Relaxed structures: Cmce Ta3I7(110) on P63/mmc MoTe2(0001)

1 cell of Ta3I7(110) on 12 of MoTe2(0001), with [1-10] along [1-210]; the film is strained by +1.2% and −2.5% in the plane and +0.6% along its normal. The learned potential PET-MAD placed the film on the substrate, for up to three pairs of terminations. DFT then relaxed up to 6 Å on each side of the interface, with the rest of the substrate held and the rest of the film rigid, and the same atoms of each slab alone.

The interface (70 I, 48 Mo, 30 Ta and 96 Te atoms), relaxed in r2SCAN+rVV10:
244
Lattice="-5.3187 -9.2123 0 10.6375 -6.1415 0 0 0 71.68" pbc="T T F"
Te 1.768 -11.26 7.461
Te 5.314 -11.26 7.461
Te -3.551 -8.189 7.461
Te -0.005 -8.189 7.461
Te 3.541 -8.189 7.461
Te 7.087 -8.189 7.461
Te -1.778 -5.118 7.461
Te 1.768 -5.118 7.461
Te 5.314 -5.118 7.461
Te 8.86 -5.118 7.461
Te -0.005 -2.047 7.461
Te 3.541 -2.047 7.461
Mo 5.312 -13.306 9.251
Mo -0.007 -10.235 9.251
Mo 3.539 -10.235 9.251
Mo 7.085 -10.235 9.251
Mo -1.78 -7.164 9.251
Mo 1.766 -7.164 9.251
Mo 5.312 -7.164 9.251
Mo 8.858 -7.164 9.251
Mo -0.007 -4.094 9.251
Mo 3.539 -4.094 9.251
Mo 7.085 -4.094 9.251
Mo 1.766 -1.023 9.251
Te 1.767 -11.26 11.044
Te 5.313 -11.26 11.044
Te -3.552 -8.189 11.044
Te -0.006 -8.189 11.044
Te 3.54 -8.189 11.044
Te 7.086 -8.189 11.044
Te -1.779 -5.118 11.044
Te 1.767 -5.118 11.044
Te 5.313 -5.118 11.044
Te 8.859 -5.118 11.044
Te -0.006 -2.047 11.044
Te 3.54 -2.047 11.044
Te 5.319 -13.307 14.522
Te 0 -10.236 14.522
Te 3.546 -10.236 14.522
Te 7.092 -10.236 14.522
Te -1.773 -7.165 14.522
Te 1.773 -7.165 14.522
Te 5.319 -7.165 14.522
Te 8.865 -7.165 14.522
Te 0 -4.094 14.522
Te 3.546 -4.094 14.522
Te 7.092 -4.094 14.522
Te 1.773 -1.024 14.522
Mo 1.773 -11.26 16.318
Mo 5.319 -11.26 16.318
Mo -3.546 -8.189 16.318
Mo 0 -8.189 16.318
Mo 3.546 -8.189 16.318
Mo 7.092 -8.189 16.318
Mo -1.773 -5.118 16.318
Mo 1.773 -5.118 16.318
Mo 5.319 -5.118 16.318
Mo 8.865 -5.118 16.318
Mo 0 -2.047 16.318
Mo 3.546 -2.047 16.318
Te 5.319 -13.307 18.113
Te 0 -10.236 18.113
Te 3.546 -10.236 18.113
Te 7.092 -10.236 18.113
Te -1.773 -7.165 18.113
Te 1.773 -7.165 18.113
Te 5.319 -7.165 18.113
Te 8.865 -7.165 18.113
Te 0 -4.094 18.113
Te 3.546 -4.094 18.113
Te 7.092 -4.094 18.113
Te 1.773 -1.024 18.113
Te 1.773 -11.26 21.642
Te 5.319 -11.26 21.642
Te -3.546 -8.189 21.642
Te 0 -8.189 21.642
Te 3.546 -8.189 21.642
Te 7.092 -8.189 21.642
Te -1.773 -5.118 21.642
Te 1.773 -5.118 21.642
Te 5.319 -5.118 21.642
Te 8.865 -5.118 21.642
Te 0 -2.047 21.642
Te 3.546 -2.047 21.642
Mo 5.319 -13.307 23.437
Mo 0 -10.236 23.437
Mo 3.546 -10.236 23.437
Mo 7.092 -10.236 23.437
Mo -1.773 -7.165 23.437
Mo 1.773 -7.165 23.437
Mo 5.319 -7.165 23.437
Mo 8.865 -7.165 23.437
Mo 0 -4.094 23.437
Mo 3.546 -4.094 23.437
Mo 7.092 -4.094 23.437
Mo 1.773 -1.024 23.437
Te 1.773 -11.26 25.233
Te 5.319 -11.26 25.233
Te -3.546 -8.189 25.233
Te 0 -8.189 25.233
Te 3.546 -8.189 25.233
Te 7.092 -8.189 25.233
Te -1.773 -5.118 25.233
Te 1.773 -5.118 25.233
Te 5.319 -5.118 25.233
Te 8.865 -5.118 25.233
Te 0 -2.047 25.233
Te 3.546 -2.047 25.233
Te 1.769 -13.294 28.707
Te 5.321 -13.297 28.701
Te -3.529 -10.23 28.698
Te 0.01 -10.23 28.712
Te 3.552 -10.232 28.703
Te 7.102 -10.227 28.705
Te -1.758 -7.154 28.705
Te 1.787 -7.153 28.707
Te 5.332 -7.152 28.705
Te 8.869 -7.158 28.696
Te 0.01 -4.084 28.706
Te 3.552 -4.084 28.716
Mo 1.782 -11.251 30.507
Mo -1.764 -11.248 30.509
Mo 5.327 -11.247 30.497
Mo -3.54 -8.186 30.486
Mo 0.019 -8.183 30.5
Mo 3.566 -8.185 30.491
Mo 7.102 -8.179 30.498
Mo -1.764 -5.103 30.501
Mo 1.78 -5.105 30.508
Mo 5.324 -5.109 30.508
Mo 8.859 -5.115 30.489
Mo 0.01 -2.027 30.488
Te 1.781 -13.3 32.295
Te 5.312 -13.306 32.264
Te -3.542 -10.22 32.294
Te 0.011 -10.224 32.302
Te 3.56 -10.226 32.295
Te 7.1 -10.223 32.293
Te -1.762 -7.164 32.267
Te 1.803 -7.165 32.28
Te 5.33 -7.161 32.294
Te 8.874 -7.156 32.288
Te 0.005 -4.062 32.288
Te 3.55 -4.084 32.303
I -3.521 -6.695 35.518
I 0.249 -6.197 35.479
I -1.859 -3.25 36.512
I 5.021 -9.967 36.815
Ta -1.78 -5.932 37.579
I -1.077 -8.636 37.845
Ta 6.038 -12.355 38.044
I -4.95 -9.001 38.057
Ta 7.121 -9.904 38.69
I 0.564 -5.219 38.991
I 3.593 -12.306 39.429
Ta -2.961 -7.813 39.712
I 9.029 -8.548 40.234
Ta -1.863 -5.256 40.345
I 2.579 -1.658 40.364
I 5.223 -8.934 40.525
I 4.034 -5.04 40.747
Ta 5.977 -11.672 40.801
I -0.844 -7.567 41.543
I 0.706 -11.071 41.773
I 5.953 -14.242 41.892
I 7.441 -5.481 42.187
Ta 3.762 -3.134 42.815
I 7.738 -10.886 42.882
I 1.055 -3.846 43.036
I 4.065 -11.393 43.328
I 2.659 -7.408 43.348
Ta 4.889 -5.656 43.36
Ta 1.276 -12.703 43.964
I -2.154 -9.989 44.195
I 6.077 -7.827 44.732
Ta 2.647 -5.117 44.968
I 1.258 -10.408 45.583
I -0.141 -6.422 45.608
Ta 4.348 -2.952 45.565
I 8.19 -4.759 45.893
I -3.812 -6.931 46.049
Ta 5.478 -5.471 46.111
I 1.814 -3.126 46.757
I -2.043 -3.569 47.056
I 3.222 -6.762 47.155
I 4.773 -10.286 47.46
Ta -2.038 -6.18 48.099
I 5.242 -3.544 48.162
I -1.279 -8.886 48.306
Ta 5.856 -12.589 48.648
I -5.169 -9.258 48.631
I 6.641 -6.955 48.607
Ta 6.895 -10.011 49.257
I 0.317 -5.522 49.464
I 3.417 -12.625 50.036
Ta -3.164 -8.139 50.245
Ta -2.125 -5.564 50.846
I 8.902 -8.894 50.865
I 2.405 -1.981 50.885
I 5.006 -9.261 51.189
I 3.807 -5.389 51.328
Ta 5.769 -11.968 51.398
I -1.034 -7.863 52.038
I 0.509 -11.392 52.337
I -4.861 -8.435 52.444
I 7.235 -5.812 52.741
I 7.546 -11.218 53.448
Ta 3.57 -3.466 53.38
I 0.862 -4.178 53.601
I 3.872 -11.726 53.894
I 2.467 -7.74 53.913
Ta 4.697 -5.989 53.926
Ta 6.403 -3.823 54.53
I -2.346 -10.322 54.761
I 5.885 -8.16 55.298
Ta 2.455 -5.449 55.534
I 1.066 -10.741 56.149
Ta 4.156 -3.284 56.131
I -0.333 -6.754 56.173
I 7.998 -5.092 56.458
I -4.004 -7.264 56.615
Ta 5.286 -5.803 56.677
I 1.622 -3.459 57.323
I -2.24 -3.889 57.599
I 3.03 -7.091 57.721
I 4.565 -10.608 58.023
Ta -2.2 -6.482 58.637
I 5.041 -3.889 58.742
I -1.46 -9.232 58.894
Ta 5.659 -12.91 59.207
I 6.465 -7.28 59.154
I 0.064 -0.42 59.25
Ta 6.703 -10.344 59.815
I 0.166 -5.829 60.009
I 3.238 -12.978 60.602
Ta -3.323 -8.299 60.77
I 8.715 -9.189 61.419
Ta -2.279 -5.846 61.416
I 4.841 -9.58 61.75
Ta 5.574 -12.284 62.005
I -1.183 -8.249 62.576
I -4.929 -8.863 62.964
I 7.411 -11.548 64.018
I 3.699 -12.136 64.257

The strained slab of Cmce Ta3I7(110) alone (70 I and 30 Ta atoms), relaxed in r2SCAN+rVV10:
100
Lattice="-5.3187 -9.2123 0 10.6375 -6.1415 0 0 0 43.2" pbc="T T F"
I 0.023 -6.026 7.139
I -3.666 -6.587 7.32
I 8.661 -9.284 8.397
I 4.916 -9.901 8.77
Ta -1.864 -5.86 9.374
I -1.126 -8.554 9.603
Ta 5.973 -12.315 9.891
I -4.985 -8.964 9.915
Ta 7.068 -9.867 10.581
I 0.513 -5.169 10.73
I 3.57 -12.302 11.335
Ta -2.974 -7.77 11.524
I 9.015 -8.528 12.106
Ta -1.867 -5.228 12.175
I 2.604 -1.638 12.191
I 5.205 -8.923 12.454
I 4.029 -5.038 12.603
Ta 5.976 -11.664 12.668
I -0.82 -7.546 13.326
I 0.712 -11.063 13.636
I -4.659 -8.099 13.736
I 7.45 -5.479 14.045
I 7.749 -10.884 14.737
Ta 3.772 -3.132 14.669
I 1.065 -3.845 14.89
I 4.075 -11.392 15.183
I 2.67 -7.407 15.203
Ta 4.9 -5.655 15.215
Ta 1.287 -12.702 15.819
I -2.143 -9.988 16.05
I 6.087 -7.826 16.587
Ta 2.658 -5.116 16.823
I 1.268 -10.407 17.438
Ta 4.358 -2.951 17.42
I -0.131 -6.42 17.462
I 8.201 -4.758 17.747
I -3.802 -6.93 17.904
Ta 5.489 -5.47 17.966
I 1.825 -3.125 18.611
I -2.032 -3.568 18.911
I 3.233 -6.761 19.009
I 4.784 -10.284 19.314
Ta -2.027 -6.179 19.954
I 5.252 -3.543 20.016
I -1.269 -8.885 20.161
Ta 5.866 -12.588 20.503
I -5.159 -9.257 20.485
I 6.652 -6.954 20.461
Ta 6.905 -10.01 21.111
I 0.327 -5.521 21.319
I 3.427 -12.624 21.89
Ta -3.154 -8.137 22.099
I 8.913 -8.893 22.72
Ta -2.115 -5.563 22.701
I 2.416 -1.98 22.74
I 5.016 -9.259 23.044
I 3.818 -5.388 23.183
Ta 5.779 -11.967 23.253
I -1.024 -7.862 23.893
I 0.52 -11.39 24.192
I -4.85 -8.434 24.299
I 7.246 -5.811 24.595
Ta 3.58 -3.465 25.235
I 7.557 -11.217 25.302
I 0.873 -4.177 25.456
I 3.883 -11.724 25.748
I 2.478 -7.739 25.768
Ta 4.708 -5.988 25.781
Ta 6.413 -3.822 26.384
I -2.335 -10.321 26.615
I 5.895 -8.159 27.152
Ta 2.466 -5.448 27.389
I 1.076 -10.74 28.003
I -0.323 -6.753 28.028
Ta 4.166 -3.283 27.985
I 8.009 -5.091 28.313
I -3.994 -7.263 28.469
Ta 5.297 -5.802 28.531
I 1.633 -3.458 29.177
I -2.229 -3.888 29.454
I 3.04 -7.09 29.575
I 4.576 -10.607 29.877
Ta -2.19 -6.481 30.491
I 5.051 -3.888 30.596
I -1.45 -9.23 30.748
I 6.475 -7.279 31.009
Ta 5.67 -12.909 31.062
I 0.075 -0.418 31.104
Ta 6.713 -10.343 31.67
I 0.176 -5.828 31.864
I 3.249 -12.977 32.457
Ta -3.312 -8.298 32.624
I 8.725 -9.188 33.274
Ta -2.268 -5.844 33.271
I 4.852 -9.579 33.605
Ta 5.585 -12.283 33.859
I -1.172 -8.248 34.431
I -4.919 -8.862 34.818
I 7.422 -11.547 35.873
I 3.71 -12.135 36.111

The interface (70 I, 48 Mo, 30 Ta and 96 Te atoms), relaxed in r2SCAN+rVV10:
244
Lattice="-5.3187 -9.2123 0 10.6375 -6.1415 0 0 0 71.68" pbc="T T F"
Te 1.768 -11.26 7.701
Te 5.314 -11.26 7.701
Te -3.551 -8.189 7.701
Te -0.005 -8.189 7.701
Te 3.541 -8.189 7.701
Te 7.087 -8.189 7.701
Te -1.778 -5.118 7.701
Te 1.768 -5.118 7.701
Te 5.314 -5.118 7.701
Te 8.86 -5.118 7.701
Te -0.005 -2.047 7.701
Te 3.541 -2.047 7.701
Mo 5.312 -13.306 9.49
Mo -0.007 -10.235 9.49
Mo 3.539 -10.235 9.49
Mo 7.085 -10.235 9.49
Mo -1.78 -7.164 9.49
Mo 1.766 -7.164 9.49
Mo 5.312 -7.164 9.49
Mo 8.858 -7.164 9.49
Mo -0.007 -4.094 9.49
Mo 3.539 -4.094 9.49
Mo 7.085 -4.094 9.49
Mo 1.766 -1.023 9.49
Te 1.767 -11.26 11.284
Te 5.313 -11.26 11.284
Te -3.552 -8.189 11.284
Te -0.006 -8.189 11.284
Te 3.54 -8.189 11.284
Te 7.086 -8.189 11.284
Te -1.779 -5.118 11.284
Te 1.767 -5.118 11.284
Te 5.313 -5.118 11.284
Te 8.859 -5.118 11.284
Te -0.006 -2.047 11.284
Te 3.54 -2.047 11.284
Te 5.319 -13.307 14.762
Te 0 -10.236 14.762
Te 3.546 -10.236 14.762
Te 7.092 -10.236 14.762
Te -1.773 -7.165 14.762
Te 1.773 -7.165 14.762
Te 5.319 -7.165 14.762
Te 8.865 -7.165 14.762
Te 0 -4.094 14.762
Te 3.546 -4.094 14.762
Te 7.092 -4.094 14.762
Te 1.773 -1.024 14.762
Mo 1.773 -11.26 16.557
Mo 5.319 -11.26 16.557
Mo -3.546 -8.189 16.557
Mo 0 -8.189 16.557
Mo 3.546 -8.189 16.557
Mo 7.092 -8.189 16.557
Mo -1.773 -5.118 16.557
Mo 1.773 -5.118 16.557
Mo 5.319 -5.118 16.557
Mo 8.865 -5.118 16.557
Mo 0 -2.047 16.557
Mo 3.546 -2.047 16.557
Te 5.319 -13.307 18.353
Te 0 -10.236 18.353
Te 3.546 -10.236 18.353
Te 7.092 -10.236 18.353
Te -1.773 -7.165 18.353
Te 1.773 -7.165 18.353
Te 5.319 -7.165 18.353
Te 8.865 -7.165 18.353
Te 0 -4.094 18.353
Te 3.546 -4.094 18.353
Te 7.092 -4.094 18.353
Te 1.773 -1.024 18.353
Te 1.773 -11.26 21.882
Te 5.319 -11.26 21.882
Te -3.546 -8.189 21.882
Te 0 -8.189 21.882
Te 3.546 -8.189 21.882
Te 7.092 -8.189 21.882
Te -1.773 -5.118 21.882
Te 1.773 -5.118 21.882
Te 5.319 -5.118 21.882
Te 8.865 -5.118 21.882
Te 0 -2.047 21.882
Te 3.546 -2.047 21.882
Mo 5.319 -13.307 23.677
Mo 0 -10.236 23.677
Mo 3.546 -10.236 23.677
Mo 7.092 -10.236 23.677
Mo -1.773 -7.165 23.677
Mo 1.773 -7.165 23.677
Mo 5.319 -7.165 23.677
Mo 8.865 -7.165 23.677
Mo 0 -4.094 23.677
Mo 3.546 -4.094 23.677
Mo 7.092 -4.094 23.677
Mo 1.773 -1.024 23.677
Te 1.773 -11.26 25.472
Te 5.319 -11.26 25.472
Te -3.546 -8.189 25.472
Te 0 -8.189 25.472
Te 3.546 -8.189 25.472
Te 7.092 -8.189 25.472
Te -1.773 -5.118 25.472
Te 1.773 -5.118 25.472
Te 5.319 -5.118 25.472
Te 8.865 -5.118 25.472
Te 0 -2.047 25.472
Te 3.546 -2.047 25.472
Te 0.009 -10.245 28.942
Te 3.562 -10.246 28.95
Te -1.768 -7.17 28.95
Te 1.786 -7.172 28.945
Te 0.001 -4.093 28.946
Te 3.563 -4.107 28.936
Te 1.77 -1.028 28.946
Te 5.326 -13.323 28.954
Te 7.108 -10.239 28.953
Te 5.332 -7.175 28.957
Te 8.868 -7.169 28.961
Te 7.103 -4.109 28.955
Mo 1.783 -11.274 30.738
Mo 5.342 -11.276 30.738
Mo -3.535 -8.199 30.748
Mo 0.005 -8.194 30.734
Mo 3.56 -8.196 30.746
Mo -1.76 -5.126 30.748
Mo 1.783 -5.109 30.725
Mo 0.004 -2.052 30.749
Mo 3.542 -2.062 30.724
Mo 7.101 -8.197 30.756
Mo 5.327 -5.128 30.75
Mo 8.872 -5.126 30.758
Te 5.333 -13.315 32.544
Te -0.012 -10.255 32.502
Te 3.574 -10.26 32.515
Te 7.105 -10.249 32.543
Te -1.758 -7.176 32.541
Te 1.778 -7.145 32.504
Te 0.015 -4.102 32.538
Te 3.549 -4.096 32.529
Te 7.096 -4.099 32.548
Te 1.784 -1.036 32.536
Te 5.326 -7.175 32.55
Te 8.872 -7.173 32.552
I 1.734 -9.16 35.546
I 3.666 -5.962 36.344
I 5.259 -9.579 36.772
Ta 1.632 -7.335 37.642
I -1.104 -7.926 37.717
I 7.081 -6.447 37.819
I 0.546 -11.53 38.116
Ta 2.779 -9.831 38.071
Ta 4.445 -7.581 38.617
I 0.957 -4.864 38.79
I 4.019 -11.904 39.472
Ta 0.545 -9.179 39.697
I 4.438 -5.252 40.198
I -2.221 -10.467 40.321
Ta 2.217 -6.942 40.305
I 6.07 -8.803 40.554
I -0.564 -1.699 40.728
Ta 3.377 -9.496 40.811
I -0.306 -7.184 41.482
I -4.117 -7.602 41.761
I 1.142 -10.776 41.903
I 7.989 -5.125 42.157
Ta 1.218 -0.988 42.795
I 3.154 -7.561 42.863
I 1.955 -3.688 43.016
I 4.552 -10.996 43.309
Ta 9.107 -7.414 43.341
I -1.932 -4.079 43.329
Ta 4.811 -14.066 43.944
I -1.761 -9.539 44.176
I 6.633 -7.471 44.713
Ta 0.058 -2.945 44.949
Ta -4.236 -9.601 45.546
I -3.83 -6.793 45.564
I 0.322 -6.012 45.588
I 2.915 -13.319 45.873
I 1.717 -9.446 46.03
Ta 8.973 -6.811 46.092
I 2.198 -2.67 46.737
I 3.743 -6.232 47.037
I -1.655 -3.269 47.135
I 5.156 -9.829 47.44
I -5.196 -9.124 48.142
Ta 1.48 -7.533 48.08
I -1.243 -8.23 48.287
I 0.38 -11.784 48.611
Ta 2.62 -10.044 48.629
I 7.107 -6.546 48.587
Ta 4.333 -7.855 49.237
I 0.872 -5.165 49.445
I 3.808 -12.174 50.016
Ta 0.347 -9.488 50.225
Ta 2.057 -7.301 50.827
I 4.297 -5.558 50.845
I -2.424 -10.799 50.866
I 5.928 -9.115 51.17
I -0.758 -2.076 51.309
Ta 3.202 -9.808 51.379
I -0.479 -7.506 52.019
I -4.307 -7.933 52.318
I 0.938 -11.105 52.425
I 7.799 -5.46 52.721
I 2.962 -7.894 53.428
Ta 1.026 -1.32 53.361
I 1.763 -4.021 53.582
I 4.359 -11.329 53.874
Ta 8.915 -7.747 53.907
I -2.124 -4.412 53.894
Ta 4.619 -14.399 54.51
I -1.953 -9.871 54.741
I 6.441 -7.803 55.278
Ta -0.134 -3.277 55.515
I -4.022 -7.126 56.13
Ta 0.891 -0.722 56.111
I 0.13 -6.344 56.154
I 2.723 -13.652 56.439
I 1.524 -9.778 56.595
Ta 8.781 -7.144 56.657
I 2.006 -3.003 57.303
I 3.541 -6.559 57.577
I -1.849 -3.601 57.697
I 4.976 -10.155 57.992
Ta 1.277 -7.839 58.625
I -0.077 -0.273 58.717
I -1.422 -8.54 58.825
I 0.232 -12.104 59.183
Ta 2.439 -10.374 59.183
I 6.91 -6.873 59.164
Ta 4.136 -8.163 59.783
I 0.647 -5.466 59.986
I 3.685 -12.487 60.678
Ta 0.138 -9.801 60.791
Ta 1.86 -7.584 61.388
I 4.082 -5.853 61.393
I 2.82 -1.719 61.475
I 5.735 -9.444 61.776
Ta 2.986 -10.043 61.851
I -0.67 -7.793 62.597
I 0.879 -11.427 63.042
I 2.822 -8.277 64.023

The strained slab of Cmce Ta3I7(110) alone (70 I and 30 Ta atoms), relaxed in r2SCAN+rVV10:
100
Lattice="-5.3187 -9.2123 0 10.6375 -6.1415 0 0 0 43.2" pbc="T T F"
I 1.871 -9.077 7.305
I 3.789 -5.91 8.28
I 5.363 -9.531 8.714
I -1.029 -7.902 9.533
Ta 1.708 -7.305 9.486
I 7.159 -6.399 9.847
I 0.599 -11.485 9.924
Ta 2.839 -9.801 9.901
Ta 4.495 -7.548 10.532
I 1.001 -4.845 10.647
I 4.04 -11.88 11.336
Ta 0.59 -9.15 11.523
I 4.456 -5.218 12.121
I -2.202 -10.437 12.162
Ta 2.24 -6.911 12.175
I 6.084 -8.791 12.48
I -0.552 -1.697 12.602
Ta 3.39 -9.476 12.668
I -0.294 -7.171 13.317
I -4.113 -7.594 13.633
I 1.149 -10.761 13.731
I 7.998 -5.114 14.026
I 3.158 -7.553 14.733
Ta 1.222 -0.979 14.666
I 1.959 -3.68 14.887
I 4.556 -10.988 15.179
Ta 9.111 -7.405 15.212
I -1.928 -4.071 15.199
Ta 4.815 -14.058 15.815
I -1.757 -9.53 16.046
I 6.637 -7.462 16.583
Ta 0.062 -2.936 16.82
Ta -4.232 -9.593 17.416
I -3.826 -6.785 17.434
I 0.326 -6.003 17.459
I 2.919 -13.311 17.744
I 1.721 -9.437 17.9
Ta 8.977 -6.803 17.962
I 2.202 -2.662 18.608
I 3.747 -6.224 18.908
I -1.651 -3.261 19.006
I 5.16 -9.821 19.311
I -5.192 -9.115 20.013
Ta 1.484 -7.525 19.95
I -1.239 -8.221 20.157
I 0.384 -11.776 20.482
Ta 2.624 -10.035 20.5
I 7.111 -6.537 20.458
Ta 4.337 -7.846 21.108
I 0.876 -5.157 21.316
I 3.812 -12.165 21.887
Ta 0.351 -9.48 22.096
I -2.42 -10.79 22.736
Ta 2.061 -7.293 22.697
I 4.301 -5.549 22.716
I 5.931 -9.107 23.041
Ta 3.206 -9.8 23.249
I -0.754 -2.068 23.179
I -0.476 -7.497 23.889
I -4.303 -7.925 24.188
I 0.942 -11.097 24.295
I 7.803 -5.452 24.592
Ta 1.03 -1.312 25.232
I 2.966 -7.886 25.299
I 1.767 -4.013 25.452
I 4.363 -11.321 25.745
Ta 8.919 -7.738 25.777
I -2.12 -4.403 25.765
Ta 4.623 -14.391 26.381
I -1.949 -9.863 26.612
I 6.445 -7.795 27.149
Ta -0.13 -3.269 27.385
I -4.018 -7.118 28
I 0.134 -6.336 28.024
Ta 0.895 -0.714 27.982
I 2.727 -13.643 28.309
I 1.528 -9.77 28.466
Ta 8.785 -7.135 28.528
I 2.01 -2.995 29.174
I 3.545 -6.551 29.447
I -1.845 -3.593 29.568
I 4.979 -10.146 29.863
Ta 1.281 -7.831 30.495
I -0.073 -0.265 30.587
I -1.418 -8.532 30.695
I 6.914 -6.864 31.035
I 0.236 -12.096 31.053
Ta 2.443 -10.366 31.054
Ta 4.14 -8.155 31.654
I 0.651 -5.458 31.856
I 3.689 -12.479 32.548
Ta 0.142 -9.793 32.662
Ta 1.864 -7.576 33.258
I 4.086 -5.845 33.263
I 2.824 -1.71 33.345
I 5.739 -9.436 33.647
Ta 2.99 -10.034 33.722
I -0.666 -7.785 34.468
I 0.883 -11.418 34.912
I 2.826 -8.268 35.894
